Relaxed structures: Im-3m Cr(110) on P21/m HfS3(001)

3 cells of Cr(110) on 2 of HfS3(001), with [1-11] along [100]; the film is strained by −0.3% and −0.6% in the plane and +0.5% along its normal. The learned potential PET-MAD placed the film on the substrate, for up to three pairs of terminations. DFT then relaxed up to 6 Å on each side of the interface, with the rest of the substrate held and the rest of the film rigid, and the same atoms of each slab alone.

The interface (Cr36Hf12S36), relaxed in r2SCAN+rVV10:
84
Lattice="0 5.0957 0 -7.1818 0 0 0 0 50.4" pbc="T T F"
S -6.289 1.917 7.234
S -2.698 1.917 7.234
S -6.282 4.937 7.224
S -2.692 4.937 7.224
Hf -4.49 0.877 8.783
Hf -0.899 0.877 8.783
S -4.49 3.425 9.684
S -0.899 3.425 9.684
S -6.285 0.874 10.632
S -2.694 0.874 10.632
Hf -6.284 3.424 11.529
Hf -2.693 3.424 11.529
S -4.489 2.38 13.074
S -0.898 2.38 13.074
S -4.489 4.452 13.09
S -0.898 4.452 13.09
S -6.284 1.025 16.132
S -2.693 1.025 16.132
S -6.284 3.098 16.147
S -2.693 3.098 16.147
Hf -4.489 2.054 17.693
Hf -0.898 2.054 17.693
S -4.489 4.603 18.594
S -0.898 4.603 18.594
S -6.284 2.053 19.546
S -2.693 2.053 19.546
Hf -6.284 4.602 20.447
Hf -2.693 4.602 20.447
S -4.489 0.535 22.008
S -0.898 0.535 22.008
S -4.489 3.558 21.993
S -0.898 3.558 21.993
S -6.284 2.203 25.05
S -2.693 2.203 25.05
S -6.284 4.276 25.066
S -2.693 4.276 25.066
Hf -4.489 3.232 26.611
Hf -0.898 3.232 26.611
S -4.477 0.696 27.536
S -0.911 0.674 27.536
S -6.284 3.233 28.437
S -2.693 3.233 28.45
Hf -6.285 0.686 29.378
Hf -2.693 0.686 29.432
S -0.88 2.043 30.73
S -4.508 4.423 30.728
S -4.532 1.9 30.886
S -0.855 4.569 30.886
Cr -3.862 0.299 32.716
Cr -1.524 1.067 32.716
Cr -6.269 1.963 32.715
Cr -6.298 4.501 32.716
Cr -3.845 2.863 32.9
Cr -1.541 3.6 32.899
Cr -0.295 0.268 34.83
Cr -5.091 1.099 34.83
Cr -0.293 2.795 34.84
Cr -5.093 3.668 34.84
Cr -2.697 1.94 34.863
Cr -2.689 4.523 34.863
Cr -3.893 0.259 36.932
Cr -1.493 1.108 36.932
Cr -6.282 1.957 36.93
Cr -3.892 2.807 36.928
Cr -1.494 3.655 36.928
Cr -6.286 4.505 36.93
Cr -0.299 0.259 39.02
Cr -5.087 1.108 39.02
Cr -2.693 1.957 39.02
Cr -0.299 2.807 39.02
Cr -5.087 3.656 39.02
Cr -2.693 4.505 39.02
Cr -3.89 0.259 41.118
Cr -1.496 1.108 41.118
Cr -6.284 1.957 41.118
Cr -3.89 2.807 41.118
Cr -1.496 3.656 41.118
Cr -6.284 4.505 41.118
Cr -0.299 0.259 43.215
Cr -5.087 1.108 43.215
Cr -2.693 1.957 43.215
Cr -0.299 2.807 43.215
Cr -5.087 3.656 43.215
Cr -2.693 4.505 43.215

The strained slab of Im-3m Cr(110) alone (Cr36), relaxed in r2SCAN+rVV10:
36
Lattice="0 5.0957 0 -7.1818 0 0 0 0 24" pbc="T T F"
Cr -3.89 0.256 6.757
Cr -1.496 1.105 6.757
Cr -6.284 1.954 6.757
Cr -3.89 2.804 6.757
Cr -1.496 3.653 6.757
Cr -6.284 4.502 6.757
Cr -0.299 0.256 8.854
Cr -5.087 1.105 8.854
Cr -2.693 1.954 8.854
Cr -0.299 2.804 8.854
Cr -5.087 3.653 8.854
Cr -2.693 4.502 8.854
Cr -3.89 0.256 10.951
Cr -1.496 1.105 10.951
Cr -6.284 1.954 10.951
Cr -3.89 2.804 10.951
Cr -1.496 3.653 10.951
Cr -6.284 4.502 10.951
Cr -0.299 0.256 13.049
Cr -5.087 1.105 13.049
Cr -2.693 1.954 13.049
Cr -0.299 2.804 13.049
Cr -5.087 3.653 13.049
Cr -2.693 4.502 13.049
Cr -3.89 0.256 15.146
Cr -1.496 1.105 15.146
Cr -6.284 1.954 15.146
Cr -3.89 2.804 15.146
Cr -1.496 3.653 15.146
Cr -6.284 4.502 15.146
Cr -0.299 0.256 17.243
Cr -5.087 1.105 17.243
Cr -2.693 1.954 17.243
Cr -0.299 2.804 17.243
Cr -5.087 3.653 17.243
Cr -2.693 4.502 17.243
